Relaxed structures: Fm-3m Co(111) on I4/mmm La2O2Te(103)

7 cells of Co(111) on 1 of La2O2Te(103), with [1-21] along [010]; the film is strained by +3.7% and −4.1% in the plane and +0.2% along its normal. The learned potential PET-MAD placed the film on the substrate, for up to three pairs of terminations. DFT then relaxed up to 6 Å on each side of the interface, with the rest of the substrate held and the rest of the film rigid, and the same atoms of each slab alone.

The interface (42 Co, 14 La, 14 O and 7 Te atoms), relaxed in r2SCAN+rVV10:
77
Lattice="4.113 0 0 -2.0565 8.9872 0 0 0 44.8" pbc="T T F"
O 2.058 4.047 6.777
La 2.054 1.771 7.448
Te 2.05 7.929 7.444
La -0.006 4.905 7.477
O -0.001 2.67 8.192
O 2.057 1.33 9.706
La -0.002 7.998 10.312
Te 2.057 5.098 10.387
La -0.001 2.172 10.543
O 2.056 8.901 11.169
O 0 7.506 12.648
La 0 5.225 13.323
Te 2.057 2.307 13.396
La 2.057 8.375 13.469
O 2.057 6.094 14.143
O 0 4.683 15.639
La 0 2.402 16.314
Te 0 8.47 16.386
La 2.057 5.552 16.459
O 2.057 3.271 17.134
O 0 1.859 18.63
La 2.057 8.565 19.304
Te 0 5.647 19.377
La 2.057 2.728 19.45
O 2.057 0.447 20.125
O 2.05 8.087 21.615
La 2.043 5.773 22.229
Te -0.012 2.814 22.355
La -0.006 8.946 22.42
O -0.013 6.686 23.002
O 2.029 5.269 24.493
La 2.021 2.987 25.248
La -0.03 6.149 25.326
Te -0.01 0.057 25.553
O -0.037 3.848 25.839
Co -0.137 3.887 27.802
Co 1.893 0.028 27.882
Co -0.146 1.325 27.94
Co 1.923 7.669 27.901
Co 1.916 2.602 28.113
Co 1.932 5.177 28.068
Co -0.132 6.449 28.12
Co 3.352 0.022 29.901
Co 3.388 2.599 29.95
Co 1.303 1.279 29.962
Co 1.287 3.89 29.987
Co -0.751 5.124 29.979
Co 1.316 6.465 30.009
Co -0.764 7.766 29.953
Co 0.699 0.034 31.981
Co 2.766 1.317 31.969
Co 0.712 2.593 31.991
Co 2.765 3.876 31.991
Co 0.716 5.172 32.003
Co -1.337 6.451 31.984
Co 0.708 7.747 31.984
Co 2.196 0.03 34.003
Co 0.139 1.314 34.003
Co 2.196 2.598 34.003
Co 0.139 3.882 34.003
Co 2.196 5.166 34.003
Co 0.139 6.45 34.003
Co 2.196 7.733 34.003
Co 3.567 0.03 36.03
Co 1.51 1.314 36.03
Co -0.546 2.598 36.03
Co 1.51 3.882 36.03
Co -0.546 5.166 36.03
Co 1.51 6.45 36.03
Co -0.546 7.733 36.03
Co 0.825 0.03 38.057
Co 2.881 1.314 38.057
Co 0.825 2.598 38.057
Co 2.881 3.882 38.057
Co 0.825 5.166 38.057
Co -1.232 6.45 38.057
Co 0.825 7.733 38.057

The slab of I4/mmm La2O2Te(103) alone (14 La, 14 O and 7 Te atoms), relaxed in r2SCAN+rVV10:
35
Lattice="4.113 0 0 -2.0565 8.9872 0 0 0 33.6" pbc="T T F"
O 2.058 4.047 7.19
La 2.054 1.771 7.86
La -0.006 4.905 7.89
Te 2.05 7.929 7.856
O -0.001 2.67 8.605
O 2.057 1.33 10.118
La -0.002 7.998 10.724
Te 2.057 5.098 10.8
La -0.001 2.172 10.956
O 2.056 8.901 11.581
O 0 7.506 13.06
La 0 5.225 13.735
Te 2.057 2.307 13.808
La 2.057 8.375 13.881
O 2.057 6.094 14.556
O 0 4.683 16.051
La 0 2.402 16.726
Te 0 8.47 16.799
La 2.057 5.552 16.872
O 2.057 3.271 17.547
O 0 1.859 19.042
La 2.057 8.565 19.717
Te 0 5.647 19.79
La 2.057 2.728 19.863
O 2.057 0.447 20.537
O 2.056 8.024 22.021
La 2.056 5.752 22.657
Te 0 2.845 22.811
La -0.001 8.917 22.88
O 0 6.596 23.487
O 2.056 5.248 25.018
La 2.054 3.007 25.738
La -0.001 6.149 25.75
Te 2.056 8.972 25.759
O 0 3.879 26.443

The strained slab of Fm-3m Co(111) alone (42 Co atoms), relaxed in r2SCAN+rVV10:
42
Lattice="4.113 0 0 -2.0565 8.9872 0 0 0 24" pbc="T T F"
Co 1.84 0.021 6.994
Co -0.216 1.305 6.994
Co 1.84 2.589 6.994
Co -0.216 3.873 6.994
Co 1.84 5.156 6.994
Co -0.216 6.44 6.994
Co 1.84 7.724 6.994
Co 3.269 0.023 8.951
Co 1.212 1.307 8.951
Co 3.269 2.591 8.951
Co 1.212 3.874 8.951
Co -0.844 5.158 8.951
Co 1.212 6.442 8.951
Co -0.844 7.726 8.951
Co 0.579 0.036 10.992
Co 2.635 1.32 10.992
Co 0.579 2.604 10.992
Co 2.635 3.888 10.992
Co 0.579 5.172 10.992
Co 2.635 6.456 10.992
Co 0.578 7.74 10.992
Co 1.994 0.032 13.013
Co -0.062 1.316 13.013
Co 1.994 2.599 13.013
Co -0.062 3.883 13.013
Co 1.994 5.167 13.013
Co -0.062 6.451 13.013
Co 1.994 7.735 13.013
Co 3.365 0.032 15.04
Co 1.309 1.316 15.04
Co 3.365 2.599 15.04
Co 1.309 3.883 15.04
Co -0.748 5.167 15.04
Co 1.309 6.451 15.04
Co -0.748 7.735 15.04
Co 0.623 0.032 17.067
Co 2.68 1.316 17.067
Co 0.623 2.599 17.067
Co 2.68 3.883 17.067
Co 0.623 5.167 17.067
Co -1.433 6.451 17.067
Co 0.623 7.735 17.067
